Relaxed surfaces of Ta3Co2Hg2 (I4/mmm)

Miller indices refer to the conventional cell with roughly a = 3.0 Å, c = 25.8 Å. A slab's termination, or an adsorbate's site, needn't be the most stable one. Unless it was free, the lattice is the bulk crystal's, which may come from another functional.

A (001) slab (4 Co, 4 Hg and 6 Ta atoms), relaxed in r2SCAN:
14
Lattice="2.989 0 0 0 2.989 0 0 0 38.8026" pbc="T T F"
Hg 1.495 1.495 7.545
Ta 0 0 9.663
Co 1.495 1.495 11.266
Ta 0 0 12.828
Co 1.495 1.495 14.381
Ta 0 0 15.992
Hg 1.495 1.495 18.2
Hg 0 0 20.601
Ta 1.495 1.495 22.81
Co 0 0 24.422
Ta 1.495 1.495 25.975
Co 0 0 27.538
Ta 1.495 1.495 29.141
Hg 0 0 31.257
